Relaxed crystal structures

Cd7Al8SnSb8Te8 (P1), relaxed in HSEsol:
{"group": "P1", "cell": {"a": 10.111, "b": 10.019, "c": 11.702, "alpha": 115.81, "beta": 75.71, "gamma": 108.93}, "sites": [["Sn", "1a", 0.5352, 0.5431, 0.5388], ["Cd", "1a", 0.0002, 0.9974, 0.9975], ["Cd", "1a", 0.6153, 0.6246, 0.88], ["Cd", "1a", 0.1367, 0.1433, 0.382], ["Cd", "1a", 0.7591, 0.7616, 0.2411], ["Cd", "1a", 0.2407, 0.2475, 0.7626], ["Cd", "1a", 0.8792, 0.8691, 0.6198], ["Cd", "1a", 0.3884, 0.3854, 0.137], ["Al", "1a", 0.5703, 0.0624, 0.1885], ["Al", "1a", 0.058, 0.5548, 0.6852], ["Al", "1a", 0.6976, 0.1693, 0.5574], ["Al", "1a", 0.1931, 0.6819, 0.0593], ["Al", "1a", 0.82, 0.2998, 0.9302], ["Al", "1a", 0.314, 0.8093, 0.4337], ["Al", "1a", 0.9555, 0.4249, 0.2999], ["Al", "1a", 0.4374, 0.9291, 0.8071], ["Sb", "1a", 0.4485, 0.8326, 0.986], ["Sb", "1a", 0.949, 0.3263, 0.4816], ["Sb", "1a", 0.575, 0.9493, 0.357], ["Sb", "1a", 0.0746, 0.4535, 0.8585], ["Sb", "1a", 0.7017, 0.0653, 0.7309], ["Sb", "1a", 0.2094, 0.5769, 0.2297], ["Sb", "1a", 0.8281, 0.1983, 0.1052], ["Sb", "1a", 0.3058, 0.7077, 0.6104], ["Te", "1a", 0.4213, 0.2765, 0.3116], ["Te", "1a", 0.892, 0.7438, 0.7879], ["Te", "1a", 0.5243, 0.3488, 0.675], ["Te", "1a", 0.0399, 0.886, 0.165], ["Te", "1a", 0.6599, 0.4974, 0.0348], ["Te", "1a", 0.1541, 1.0055, 0.5386], ["Te", "1a", 0.81, 0.629, 0.3881], ["Te", "1a", 0.2804, 0.1289, 0.9249]]}

Cd8Al8BiSb7Te8 (P1), relaxed in HSEsol:
{"group": "P1", "cell": {"a": 9.984, "b": 9.987, "c": 11.714, "alpha": 114.74, "beta": 75.47, "gamma": 108.13}, "sites": [["Cd", "1a", 0.5002, 0.4997, 0.4999], ["Cd", "1a", -0.0005, 0.9979, 0.9998], ["Cd", "1a", 0.6291, 0.6181, 0.8718], ["Cd", "1a", 0.1248, 0.1233, 0.3745], ["Cd", "1a", 0.7488, 0.7484, 0.2499], ["Cd", "1a", 0.2492, 0.2491, 0.7496], ["Cd", "1a", 0.8744, 0.8733, 0.6242], ["Cd", "1a", 0.3744, 0.3733, 0.1245], ["Al", "1a", 0.5711, 0.0567, 0.1863], ["Al", "1a", 0.0697, 0.5529, 0.6824], ["Al", "1a", 0.6949, 0.1779, 0.5578], ["Al", "1a", 0.1895, 0.6751, 0.0588], ["Al", "1a", 0.8187, 0.3015, 0.9331], ["Al", "1a", 0.3186, 0.8032, 0.4323], ["Al", "1a", 0.9446, 0.4282, 0.3086], ["Al", "1a", 0.4435, 0.9295, 0.8048], ["Bi", "1a", 0.4533, 0.8259, 0.9837], ["Sb", "1a", 0.9526, 0.3272, 0.4846], ["Sb", "1a", 0.5773, 0.9525, 0.3606], ["Sb", "1a", 0.0756, 0.4513, 0.8589], ["Sb", "1a", 0.7027, 0.0775, 0.7341], ["Sb", "1a", 0.2019, 0.5768, 0.2349], ["Sb", "1a", 0.8288, 0.2029, 0.1102], ["Sb", "1a", 0.3271, 0.7022, 0.6081], ["Te", "1a", 0.404, 0.249, 0.2887], ["Te", "1a", 0.9059, 0.7482, 0.7869], ["Te", "1a", 0.5288, 0.3711, 0.6613], ["Te", "1a", 0.0277, 0.8726, 0.1635], ["Te", "1a", 0.6544, 0.4964, 0.0386], ["Te", "1a", 0.1537, 0.998, 0.5379], ["Te", "1a", 0.7794, 0.6227, 0.4127], ["Te", "1a", 0.2783, 0.1236, 0.9126]]}

ScCd8Al7Sb8Te8 (P1), relaxed in HSEsol:
{"group": "P1", "cell": {"a": 10.003, "b": 10, "c": 11.77, "alpha": 114.84, "beta": 75.36, "gamma": 107.87}, "sites": [["Cd", "1a", 0.5002, 0.4997, 0.4999], ["Cd", "1a", 0.0023, 0.9969, 0.9951], ["Cd", "1a", 0.6229, 0.6177, 0.8694], ["Cd", "1a", 0.1192, 0.1192, 0.3734], ["Cd", "1a", 0.7502, 0.7435, 0.2482], ["Cd", "1a", 0.2483, 0.2458, 0.7465], ["Cd", "1a", 0.875, 0.8713, 0.622], ["Cd", "1a", 0.3735, 0.3743, 0.119], ["Sc", "1a", 0.5679, 0.0513, 0.1806], ["Al", "1a", 0.0669, 0.5507, 0.68], ["Al", "1a", 0.6945, 0.1752, 0.5594], ["Al", "1a", 0.1891, 0.6724, 0.0518], ["Al", "1a", 0.82, 0.3024, 0.9298], ["Al", "1a", 0.3187, 0.8, 0.4314], ["Al", "1a", 0.9492, 0.4291, 0.3059], ["Al", "1a", 0.442, 0.9228, 0.8008], ["Sb", "1a", 0.4437, 0.8151, 0.9722], ["Sb", "1a", 0.9498, 0.3257, 0.4829], ["Sb", "1a", 0.5777, 0.9471, 0.3668], ["Sb", "1a", 0.0745, 0.4487, 0.8541], ["Sb", "1a", 0.7019, 0.075, 0.7349], ["Sb", "1a", 0.2035, 0.5801, 0.2314], ["Sb", "1a", 0.8391, 0.21, 0.1053], ["Sb", "1a", 0.3232, 0.6986, 0.6059], ["Te", "1a", 0.3956, 0.2541, 0.289], ["Te", "1a", 0.9019, 0.7463, 0.7861], ["Te", "1a", 0.5274, 0.3682, 0.659], ["Te", "1a", 0.027, 0.8711, 0.1596], ["Te", "1a", 0.6537, 0.4969, 0.0353], ["Te", "1a", 0.1534, 0.9955, 0.5351], ["Te", "1a", 0.7795, 0.6199, 0.4115], ["Te", "1a", 0.2803, 0.1213, 0.9088]]}

Cd8InAl7Sb8Te8 (P1), relaxed in HSEsol:
{"group": "P1", "cell": {"a": 9.999, "b": 10.006, "c": 11.739, "alpha": 114.75, "beta": 75.47, "gamma": 108.09}, "sites": [["Cd", "1a", 0.5002, 0.4997, 0.4999], ["Cd", "1a", 0.006, 0.9976, 0.9965], ["Cd", "1a", 0.6264, 0.6179, 0.8703], ["Cd", "1a", 0.1242, 0.1233, 0.3748], ["Cd", "1a", 0.7536, 0.7441, 0.2488], ["Cd", "1a", 0.2505, 0.2475, 0.7484], ["Cd", "1a", 0.8771, 0.8726, 0.6236], ["Cd", "1a", 0.3756, 0.3757, 0.1237], ["In", "1a", 0.5744, 0.0483, 0.1797], ["Al", "1a", 0.0698, 0.5525, 0.682], ["Al", "1a", 0.6962, 0.1775, 0.5595], ["Al", "1a", 0.1921, 0.6757, 0.0558], ["Al", "1a", 0.8215, 0.3034, 0.9309], ["Al", "1a", 0.3194, 0.8019, 0.4331], ["Al", "1a", 0.9488, 0.4298, 0.3085], ["Al", "1a", 0.4452, 0.9269, 0.8043], ["Sb", "1a", 0.4488, 0.8154, 0.9737], ["Sb", "1a", 0.9525, 0.3268, 0.4845], ["Sb", "1a", 0.5806, 0.9459, 0.3661], ["Sb", "1a", 0.078, 0.451, 0.857], ["Sb", "1a", 0.7047, 0.0761, 0.7347], ["Sb", "1a", 0.2045, 0.5799, 0.2335], ["Sb", "1a", 0.8421, 0.2085, 0.1053], ["Sb", "1a", 0.3267, 0.7016, 0.6087], ["Te", "1a", 0.399, 0.2548, 0.2905], ["Te", "1a", 0.9051, 0.7473, 0.7873], ["Te", "1a", 0.5294, 0.3693, 0.6597], ["Te", "1a", 0.0304, 0.8731, 0.1619], ["Te", "1a", 0.6558, 0.4971, 0.0365], ["Te", "1a", 0.1556, 0.9974, 0.5367], ["Te", "1a", 0.7809, 0.6207, 0.4132], ["Te", "1a", 0.2836, 0.124, 0.9113]]}

HgCd7Al8Sb8Te8 (P1), relaxed in HSEsol:
{"group": "P1", "cell": {"a": 9.967, "b": 9.97, "c": 11.691, "alpha": 114.73, "beta": 75.47, "gamma": 108.14}, "sites": [["Hg", "1a", 0.4929, 0.5078, 0.504], ["Cd", "1a", 0.0002, 0.9995, 0.9999], ["Cd", "1a", 0.6247, 0.6236, 0.8741], ["Cd", "1a", 0.1263, 0.125, 0.3742], ["Cd", "1a", 0.7504, 0.7487, 0.2499], ["Cd", "1a", 0.2515, 0.25, 0.7492], ["Cd", "1a", 0.8746, 0.8736, 0.6237], ["Cd", "1a", 0.3755, 0.3744, 0.1256], ["Al", "1a", 0.5698, 0.0546, 0.1834], ["Al", "1a", 0.0673, 0.5525, 0.6835], ["Al", "1a", 0.6942, 0.1794, 0.5579], ["Al", "1a", 0.1947, 0.6791, 0.0579], ["Al", "1a", 0.8197, 0.3039, 0.9331], ["Al", "1a", 0.3196, 0.8049, 0.4313], ["Al", "1a", 0.9439, 0.4293, 0.3083], ["Al", "1a", 0.4458, 0.931, 0.8098], ["Sb", "1a", 0.4532, 0.8283, 0.9851], ["Sb", "1a", 0.9528, 0.3277, 0.4841], ["Sb", "1a", 0.5786, 0.9532, 0.3593], ["Sb", "1a", 0.0782, 0.4529, 0.8596], ["Sb", "1a", 0.7034, 0.0787, 0.7343], ["Sb", "1a", 0.2026, 0.5778, 0.2343], ["Sb", "1a", 0.8281, 0.2033, 0.1096], ["Sb", "1a", 0.3239, 0.708, 0.6121], ["Te", "1a", 0.4057, 0.2501, 0.2891], ["Te", "1a", 0.9043, 0.7491, 0.7879], ["Te", "1a", 0.5298, 0.3746, 0.6615], ["Te", "1a", 0.0297, 0.8737, 0.163], ["Te", "1a", 0.6547, 0.4986, 0.0377], ["Te", "1a", 0.1543, 0.9991, 0.538], ["Te", "1a", 0.7778, 0.6226, 0.4133], ["Te", "1a", 0.2797, 0.1243, 0.9132]]}

Cd8Al8Sb7AsTe8 (P1), relaxed in HSEsol:
{"group": "P1", "cell": {"a": 9.922, "b": 9.93, "c": 11.616, "alpha": 114.68, "beta": 75.5, "gamma": 108.31}, "sites": [["Cd", "1a", 0.5002, 0.4997, 0.4999], ["Cd", "1a", 0.0024, 1.0057, 1.0011], ["Cd", "1a", 0.6176, 0.6407, 0.8828], ["Cd", "1a", 0.1259, 0.1285, 0.3761], ["Cd", "1a", 0.7544, 0.7538, 0.2509], ["Cd", "1a", 0.2527, 0.2515, 0.7513], ["Cd", "1a", 0.878, 0.8794, 0.6273], ["Cd", "1a", 0.3769, 0.3787, 0.1268], ["Al", "1a", 0.565, 0.046, 0.1739], ["Al", "1a", 0.0704, 0.5576, 0.6857], ["Al", "1a", 0.6942, 0.1825, 0.5595], ["Al", "1a", 0.2106, 0.6917, 0.0567], ["Al", "1a", 0.8231, 0.3115, 0.9341], ["Al", "1a", 0.3233, 0.8067, 0.436], ["Al", "1a", 0.945, 0.4319, 0.3074], ["Al", "1a", 0.4479, 0.9279, 0.8192], ["As", "1a", 0.4529, 0.8349, 0.9876], ["Sb", "1a", 0.954, 0.3322, 0.486], ["Sb", "1a", 0.5798, 0.9561, 0.3574], ["Sb", "1a", 0.0849, 0.4602, 0.8629], ["Sb", "1a", 0.7036, 0.081, 0.7376], ["Sb", "1a", 0.2062, 0.5837, 0.2348], ["Sb", "1a", 0.8254, 0.2046, 0.109], ["Sb", "1a", 0.331, 0.7073, 0.6151], ["Te", "1a", 0.4067, 0.2479, 0.2864], ["Te", "1a", 0.9029, 0.7518, 0.7915], ["Te", "1a", 0.5322, 0.3814, 0.6679], ["Te", "1a", 0.0356, 0.8772, 0.162], ["Te", "1a", 0.6558, 0.5057, 0.0378], ["Te", "1a", 0.1579, 1.0015, 0.5386], ["Te", "1a", 0.7809, 0.6274, 0.4149], ["Te", "1a", 0.2842, 0.1247, 0.9146]]}

Cd8Al8Sb7PTe8 (P1), relaxed in HSEsol:
{"group": "P1", "cell": {"a": 9.9, "b": 9.908, "c": 11.584, "alpha": 114.66, "beta": 75.51, "gamma": 108.36}, "sites": [["Cd", "1a", 0.5002, 0.4997, 0.4999], ["Cd", "1a", 0.0029, 1.0078, 1.0013], ["Cd", "1a", 0.6137, 0.6479, 0.8863], ["Cd", "1a", 0.1262, 0.1299, 0.3766], ["Cd", "1a", 0.756, 0.7555, 0.2508], ["Cd", "1a", 0.2538, 0.2522, 0.7518], ["Cd", "1a", 0.8788, 0.881, 0.6281], ["Cd", "1a", 0.3775, 0.3803, 0.1273], ["Al", "1a", 0.5624, 0.0419, 0.1693], ["Al", "1a", 0.0705, 0.5589, 0.6866], ["Al", "1a", 0.6938, 0.1837, 0.56], ["Al", "1a", 0.2178, 0.6974, 0.0557], ["Al", "1a", 0.8244, 0.3145, 0.9342], ["Al", "1a", 0.3247, 0.8076, 0.437], ["Al", "1a", 0.945, 0.4328, 0.3068], ["Al", "1a", 0.449, 0.927, 0.8242], ["P", "1a", 0.4529, 0.8372, 0.9885], ["Sb", "1a", 0.9543, 0.3336, 0.4862], ["Sb", "1a", 0.5803, 0.9572, 0.3561], ["Sb", "1a", 0.0878, 0.4631, 0.8642], ["Sb", "1a", 0.7034, 0.0819, 0.7387], ["Sb", "1a", 0.2074, 0.5859, 0.2345], ["Sb", "1a", 0.8239, 0.2048, 0.1084], ["Sb", "1a", 0.3321, 0.7089, 0.6174], ["Te", "1a", 0.4075, 0.2475, 0.2855], ["Te", "1a", 0.9015, 0.7526, 0.7927], ["Te", "1a", 0.5333, 0.3848, 0.67], ["Te", "1a", 0.0381, 0.8785, 0.1613], ["Te", "1a", 0.6561, 0.5085, 0.0373], ["Te", "1a", 0.159, 1.0025, 0.5388], ["Te", "1a", 0.7812, 0.6288, 0.4153], ["Te", "1a", 0.2859, 0.1246, 0.9151]]}

Cd8Al8Sb8Te7Se (P1), relaxed in HSEsol:
{"group": "P1", "cell": {"a": 9.922, "b": 9.926, "c": 11.65, "alpha": 114.76, "beta": 75.45, "gamma": 108.06}, "sites": [["Cd", "1a", 0.5002, 0.4997, 0.4999], ["Cd", "1a", 0.0006, 1.0109, 1.0118], ["Cd", "1a", 0.6277, 0.638, 0.8865], ["Cd", "1a", 0.1431, 0.1434, 0.3818], ["Cd", "1a", 0.755, 0.7662, 0.2591], ["Cd", "1a", 0.2562, 0.2609, 0.7618], ["Cd", "1a", 0.8783, 0.8859, 0.6332], ["Cd", "1a", 0.3808, 0.3799, 0.1425], ["Al", "1a", 0.5646, 0.0773, 0.1993], ["Al", "1a", 0.0741, 0.5655, 0.6927], ["Al", "1a", 0.7005, 0.1911, 0.5678], ["Al", "1a", 0.2002, 0.6894, 0.0681], ["Al", "1a", 0.824, 0.3164, 0.9439], ["Al", "1a", 0.324, 0.816, 0.4434], ["Al", "1a", 0.9489, 0.442, 0.3181], ["Al", "1a", 0.4482, 0.9385, 0.8173], ["Sb", "1a", 0.4567, 0.8445, 0.998], ["Sb", "1a", 0.9604, 0.3395, 0.4929], ["Sb", "1a", 0.5802, 0.9691, 0.3696], ["Sb", "1a", 0.0826, 0.4648, 0.8696], ["Sb", "1a", 0.7063, 0.0907, 0.7454], ["Sb", "1a", 0.2094, 0.5874, 0.2447], ["Sb", "1a", 0.828, 0.2161, 0.122], ["Sb", "1a", 0.3332, 0.7114, 0.6173], ["Se", "1a", 0.4111, 0.2586, 0.2971], ["Te", "1a", 0.9082, 0.7607, 0.7977], ["Te", "1a", 0.5346, 0.3869, 0.6715], ["Te", "1a", 0.0374, 0.8881, 0.1751], ["Te", "1a", 0.6568, 0.5104, 0.0497], ["Te", "1a", 0.1595, 1.0123, 0.5474], ["Te", "1a", 0.7807, 0.6348, 0.4212], ["Te", "1a", 0.2829, 0.1348, 0.9261]]}

MgCd7Al8Sb8Te8 (P1), relaxed in HSEsol:
{"group": "P1", "cell": {"a": 9.968, "b": 9.967, "c": 11.683, "alpha": 114.72, "beta": 75.47, "gamma": 108.21}, "sites": [["Mg", "1a", 0.5044, 0.4948, 0.4973], ["Cd", "1a", 0.0002, 0.9995, 0.9996], ["Cd", "1a", 0.6247, 0.6247, 0.8744], ["Cd", "1a", 0.1257, 0.1252, 0.3749], ["Cd", "1a", 0.7499, 0.7497, 0.25], ["Cd", "1a", 0.2499, 0.25, 0.75], ["Cd", "1a", 0.8749, 0.8745, 0.6246], ["Cd", "1a", 0.3752, 0.3749, 0.1252], ["Al", "1a", 0.5698, 0.0535, 0.1827], ["Al", "1a", 0.0709, 0.5552, 0.6828], ["Al", "1a", 0.695, 0.1788, 0.558], ["Al", "1a", 0.1945, 0.6792, 0.0583], ["Al", "1a", 0.8195, 0.3041, 0.9329], ["Al", "1a", 0.3195, 0.8038, 0.4343], ["Al", "1a", 0.9451, 0.4288, 0.3079], ["Al", "1a", 0.4436, 0.9282, 0.8071], ["Sb", "1a", 0.4526, 0.8285, 0.9844], ["Sb", "1a", 0.9532, 0.3286, 0.4849], ["Sb", "1a", 0.5776, 0.9532, 0.3598], ["Sb", "1a", 0.0778, 0.4538, 0.8597], ["Sb", "1a", 0.7025, 0.078, 0.7347], ["Sb", "1a", 0.2031, 0.5788, 0.235], ["Sb", "1a", 0.8281, 0.2033, 0.1095], ["Sb", "1a", 0.3303, 0.7006, 0.6082], ["Te", "1a", 0.406, 0.2498, 0.2888], ["Te", "1a", 0.9047, 0.7487, 0.7877], ["Te", "1a", 0.5299, 0.3738, 0.6616], ["Te", "1a", 0.0296, 0.8741, 0.1633], ["Te", "1a", 0.6547, 0.499, 0.0376], ["Te", "1a", 0.1546, 0.9987, 0.538], ["Te", "1a", 0.7786, 0.6223, 0.4129], ["Te", "1a", 0.2799, 0.1241, 0.9131]]}
